Relaxed structures: P4/mmm Ca3BN3(110) on P21/c TaON(100)

2 cells of Ca3BN3(110) on 3 of TaON(100), with [1-10] along [010]; the film is strained by +0.4% and −4.2% in the plane and +1.3% along its normal. The learned potential PET-MAD placed the film on the substrate, for up to three pairs of terminations. DFT then relaxed up to 6 Å on each side of the interface, with the rest of the substrate held and the rest of the film rigid, and the same atoms of each slab alone.

The interface (18 B, 54 Ca, 102 N, 48 O and 48 Ta atoms), relaxed in r2SCAN+rVV10:
270
Lattice="5.0313 0 0 0 15.5217 0 0 0 56" pbc="T T F"
O 1.169 0.209 7.309
O 1.349 2.797 7.309
O 1.169 5.383 7.309
O 1.349 7.971 7.309
O 1.169 10.557 7.309
O 1.349 13.145 7.309
Ta 2.158 1.401 8.451
Ta 0.357 3.987 8.454
Ta 2.158 6.575 8.451
Ta 0.357 9.161 8.454
Ta 2.158 11.749 8.451
Ta 0.357 14.335 8.454
N 3.767 0.172 9.042
N 3.779 2.757 9.044
N 3.767 5.346 9.042
N 3.779 7.931 9.044
N 3.767 10.519 9.042
N 3.779 13.105 9.044
N 1.295 0.059 9.796
N 1.22 2.645 9.797
N 1.295 5.233 9.796
N 1.22 7.819 9.797
N 1.295 10.406 9.796
N 1.22 12.993 9.797
Ta 4.754 1.399 10.411
Ta 2.793 3.986 10.409
Ta 4.754 6.573 10.411
Ta 2.793 9.16 10.409
Ta 4.754 11.747 10.411
Ta 2.793 14.334 10.409
O 3.395 2.288 11.537
O 4.152 4.876 11.536
O 3.395 7.462 11.537
O 4.152 10.049 11.536
O 3.395 12.636 11.537
O 4.152 15.223 11.536
O 0.858 1.373 12.189
O 1.659 3.96 12.188
O 0.858 6.547 12.189
O 1.659 9.134 12.188
O 0.858 11.721 12.189
O 1.659 14.308 12.188
Ta 2.291 2.242 13.293
Ta 0.225 4.829 13.293
Ta 2.291 7.416 13.293
Ta 0.225 10.003 13.293
Ta 2.291 12.59 13.293
Ta 0.225 15.177 13.293
N 3.742 0.995 14.024
N 3.805 3.582 14.024
N 3.742 6.169 14.024
N 3.805 8.756 14.024
N 3.742 11.343 14.024
N 3.805 13.93 14.024
N 1.29 0.886 14.584
N 1.226 3.473 14.584
N 1.29 6.06 14.584
N 1.226 8.647 14.584
N 1.29 11.234 14.584
N 1.226 13.821 14.584
Ta 4.807 2.226 15.315
Ta 2.74 4.813 15.315
Ta 4.807 7.4 15.315
Ta 2.74 9.987 15.315
Ta 4.807 12.574 15.315
Ta 2.74 15.161 15.315
O 4.168 0.496 16.439
O 3.379 3.083 16.439
O 4.168 5.67 16.439
O 3.379 8.257 16.439
O 4.168 10.844 16.439
O 3.379 13.431 16.439
O 0.864 2.208 17.057
O 1.652 4.795 17.057
O 0.864 7.382 17.057
O 1.652 9.969 17.057
O 0.864 12.556 17.057
O 1.652 15.143 17.057
Ta 0.225 0.478 18.181
Ta 2.291 3.065 18.181
Ta 0.225 5.652 18.181
Ta 2.291 8.239 18.181
Ta 0.225 10.826 18.181
Ta 2.291 13.413 18.181
N 3.742 1.818 18.912
N 3.805 4.405 18.912
N 3.742 6.992 18.912
N 3.805 9.579 18.912
N 3.742 12.166 18.912
N 3.805 14.753 18.912
N 1.29 1.709 19.472
N 1.226 4.296 19.472
N 1.29 6.883 19.472
N 1.226 9.47 19.472
N 1.29 12.057 19.472
N 1.226 14.644 19.472
Ta 2.74 0.463 20.203
Ta 4.807 3.049 20.203
Ta 2.74 5.636 20.203
Ta 4.807 8.223 20.203
Ta 2.74 10.81 20.203
Ta 4.807 13.397 20.203
O 4.18 1.325 21.319
O 3.385 3.914 21.323
O 4.174 6.493 21.315
O 3.367 9.086 21.317
O 4.162 11.676 21.322
O 3.374 14.256 21.317
O 1.649 0.429 21.964
O 0.9 3.014 21.96
O 1.635 5.6 21.966
O 0.867 8.189 21.962
O 1.615 10.775 21.957
O 0.881 13.363 21.967
Ta 0.29 1.329 23.086
Ta 2.273 3.901 23.084
Ta 0.255 6.503 23.083
Ta 2.228 9.09 23.083
Ta 0.244 11.663 23.082
Ta 2.261 14.265 23.084
N 3.842 0.036 23.673
N 3.777 2.645 23.679
N 3.81 5.228 23.709
N 3.706 7.795 23.666
N 3.771 10.406 23.672
N 3.737 12.989 23.708
N 1.291 0.002 24.49
N 1.306 2.587 24.477
N 1.259 5.168 24.472
N 1.227 7.764 24.487
N 1.212 10.347 24.473
N 1.254 12.928 24.473
Ta 2.916 1.332 25.018
Ta 4.729 3.944 25.028
Ta 2.808 6.497 25.01
Ta 4.633 9.093 25.009
Ta 2.817 11.702 25.023
Ta 4.738 14.255 25.013
O 3.942 2.538 26.188
O 3.731 7.733 26.182
O 3.617 10.301 26.182
O 3.829 15.497 26.189
O 3.742 5.142 26.272
O 3.788 12.905 26.272
Ca 3.474 3.476 28.226
Ca 4.03 11.234 28.234
Ca 3.466 14.601 28.244
B 1.244 5.169 28.339
Ca 4.038 6.842 28.252
B 1.232 12.923 28.338
N 0.965 3.853 28.388
N 1.52 6.485 28.396
N 1.509 11.607 28.392
N 0.957 14.239 28.393
Ca 0.899 1.282 28.452
Ca 1.566 9.043 28.469
N 3.25 1.282 28.674
N 4.239 9.042 28.688
Ca 1.118 3.494 30.844
Ca 1.351 11.255 30.85
Ca 1.116 14.593 30.85
N 1.047 1.282 30.924
N 3.609 3.828 30.936
B 3.753 5.16 30.929
N 3.898 6.492 30.947
Ca 1.357 6.831 30.856
N 1.42 9.043 30.933
N 3.891 11.592 30.94
B 3.75 12.924 30.929
N 3.608 14.257 30.942
Ca 3.593 1.283 30.951
Ca 3.907 9.044 30.959
Ca 1.235 1.285 33.426
N 3.751 1.285 33.427
Ca 3.75 3.465 33.425
N 1.232 3.829 33.426
B 1.236 5.165 33.426
N 1.24 6.5 33.429
Ca 3.753 6.865 33.428
Ca 1.235 9.046 33.426
N 3.751 9.046 33.427
Ca 3.75 11.226 33.425
N 1.232 11.59 33.426
B 1.236 12.925 33.426
N 1.24 14.261 33.429
Ca 3.753 14.626 33.428
N 1.235 1.285 35.965
Ca 3.751 1.285 35.964
Ca 1.234 3.465 35.963
N 3.747 3.829 35.964
B 3.751 5.165 35.964
N 3.756 6.5 35.967
Ca 1.237 6.865 35.967
N 1.235 9.046 35.965
Ca 3.751 9.046 35.964
Ca 1.234 11.226 35.963
N 3.747 11.59 35.964
B 3.751 12.925 35.964
N 3.756 14.261 35.967
Ca 1.237 14.626 35.967
Ca 1.235 1.285 38.502
N 3.751 1.285 38.503
Ca 3.75 3.465 38.501
N 1.232 3.829 38.502
B 1.236 5.165 38.502
N 1.24 6.5 38.505
Ca 3.753 6.865 38.505
Ca 1.235 9.046 38.502
N 3.751 9.046 38.503
Ca 3.75 11.226 38.501
N 1.232 11.59 38.502
B 1.236 12.925 38.502
N 1.24 14.261 38.505
Ca 3.753 14.626 38.505
N 1.235 1.285 41.041
Ca 3.751 1.285 41.04
Ca 1.234 3.465 41.039
N 3.747 3.829 41.04
B 3.751 5.165 41.04
N 3.756 6.5 41.043
Ca 1.237 6.865 41.042
N 1.235 9.046 41.041
Ca 3.751 9.046 41.04
Ca 1.234 11.226 41.039
N 3.747 11.59 41.04
B 3.751 12.925 41.04
N 3.756 14.261 41.043
Ca 1.237 14.626 41.042
Ca 1.235 1.285 43.578
N 3.751 1.285 43.579
Ca 3.75 3.465 43.577
N 1.232 3.829 43.578
B 1.236 5.165 43.578
N 1.24 6.5 43.581
Ca 3.753 6.865 43.581
Ca 1.235 9.046 43.578
N 3.751 9.046 43.579
Ca 3.75 11.226 43.577
N 1.232 11.59 43.578
B 1.236 12.925 43.578
N 1.24 14.261 43.581
Ca 3.753 14.626 43.581
N 1.235 1.284 46.096
Ca 3.752 1.284 46.069
Ca 1.235 3.489 46.111
N 3.748 3.828 46.103
B 3.753 5.165 46.109
N 3.756 6.502 46.101
Ca 1.239 6.84 46.112
N 1.235 9.045 46.096
Ca 3.752 9.045 46.069
Ca 1.235 11.249 46.111
N 3.748 11.589 46.103
B 3.753 12.925 46.109
N 3.756 14.262 46.101
Ca 1.239 14.601 46.112
Ca 1.239 1.283 48.509
N 3.748 1.281 48.533
Ca 1.239 9.044 48.509
N 3.748 9.042 48.533
N 1.23 3.816 48.597
N 1.241 6.503 48.59
N 1.23 11.576 48.597
N 1.241 14.264 48.59
Ca 3.753 3.426 48.655
B 1.236 5.16 48.651
Ca 3.755 6.9 48.654
Ca 3.753 11.187 48.655
B 1.236 12.921 48.651
Ca 3.755 14.661 48.654

The strained slab of P4/mmm Ca3BN3(110) alone (18 B, 54 Ca and 54 N atoms), relaxed in r2SCAN+rVV10:
126
Lattice="5.0313 0 0 0 15.5217 0 0 0 33.6" pbc="T T F"
Ca 3.753 3.417 6.651
N 1.237 3.805 6.713
B 1.238 5.152 6.661
N 1.24 6.498 6.72
Ca 3.755 6.887 6.657
Ca 3.753 11.178 6.651
N 1.237 11.566 6.713
B 1.238 12.913 6.661
N 1.24 14.258 6.72
Ca 3.755 14.648 6.657
Ca 1.239 1.272 6.787
N 3.753 1.272 6.767
Ca 1.239 9.033 6.787
N 3.753 9.033 6.767
N 1.238 1.276 9.19
Ca 3.754 1.276 9.23
Ca 1.237 3.475 9.191
N 3.752 3.816 9.186
B 3.754 5.156 9.185
N 3.756 6.496 9.193
Ca 1.239 6.838 9.196
N 1.238 9.037 9.19
Ca 3.754 9.037 9.23
Ca 1.237 11.236 9.191
N 3.752 11.577 9.186
B 3.754 12.917 9.185
N 3.756 14.257 9.193
Ca 1.239 14.599 9.196
Ca 1.238 1.279 11.725
N 3.753 1.279 11.725
Ca 3.752 3.459 11.724
N 1.234 3.823 11.724
B 1.238 5.159 11.725
N 1.242 6.494 11.727
Ca 3.755 6.859 11.727
Ca 1.238 9.04 11.725
N 3.753 9.04 11.725
Ca 3.752 11.22 11.724
N 1.234 11.584 11.724
B 1.238 12.92 11.725
N 1.242 14.255 11.727
Ca 3.755 14.62 11.727
N 1.237 1.279 14.263
Ca 3.753 1.279 14.263
Ca 1.236 3.459 14.262
N 3.75 3.823 14.262
B 3.754 5.159 14.263
N 3.758 6.494 14.265
Ca 1.24 6.859 14.265
N 1.237 9.04 14.263
Ca 3.753 9.04 14.263
Ca 1.236 11.22 14.262
N 3.75 11.584 14.262
B 3.754 12.92 14.263
N 3.758 14.255 14.265
Ca 1.24 14.62 14.265
Ca 1.238 1.279 16.801
N 3.753 1.279 16.801
Ca 3.752 3.459 16.8
N 1.234 3.823 16.8
B 1.238 5.159 16.801
N 1.242 6.494 16.803
Ca 3.755 6.859 16.803
Ca 1.238 9.04 16.801
N 3.753 9.04 16.801
Ca 3.752 11.22 16.8
N 1.234 11.584 16.8
B 1.238 12.92 16.801
N 1.242 14.255 16.803
Ca 3.755 14.62 16.803
N 1.237 1.279 19.339
Ca 3.753 1.279 19.339
Ca 1.236 3.459 19.338
N 3.75 3.823 19.338
B 3.754 5.159 19.339
N 3.758 6.494 19.341
Ca 1.24 6.859 19.341
N 1.237 9.04 19.339
Ca 3.753 9.04 19.339
Ca 1.236 11.22 19.338
N 3.75 11.584 19.338
B 3.754 12.92 19.339
N 3.758 14.255 19.341
Ca 1.24 14.62 19.341
Ca 1.238 1.279 21.877
N 3.753 1.279 21.877
Ca 3.752 3.459 21.876
N 1.234 3.823 21.876
B 1.238 5.159 21.877
N 1.242 6.494 21.879
Ca 3.755 6.859 21.879
Ca 1.238 9.04 21.877
N 3.753 9.04 21.877
Ca 3.752 11.22 21.876
N 1.234 11.584 21.876
B 1.238 12.92 21.877
N 1.242 14.255 21.879
Ca 3.755 14.62 21.879
N 1.238 1.278 24.395
Ca 3.754 1.279 24.368
Ca 1.237 3.483 24.41
N 3.75 3.822 24.401
B 3.755 5.159 24.408
N 3.758 6.496 24.4
Ca 1.241 6.835 24.41
N 1.238 9.039 24.395
Ca 3.754 9.04 24.368
Ca 1.237 11.244 24.41
N 3.75 11.583 24.401
B 3.755 12.92 24.408
N 3.758 14.257 24.4
Ca 1.241 14.596 24.41
Ca 1.241 1.277 26.807
N 3.75 1.276 26.831
Ca 1.241 9.038 26.807
N 3.75 9.037 26.831
N 1.232 3.81 26.895
B 1.238 5.154 26.95
N 1.243 6.497 26.889
N 1.232 11.571 26.895
B 1.238 12.915 26.95
N 1.243 14.258 26.889
Ca 3.755 3.421 26.953
Ca 3.757 6.895 26.953
Ca 3.755 11.182 26.953
Ca 3.757 14.655 26.953
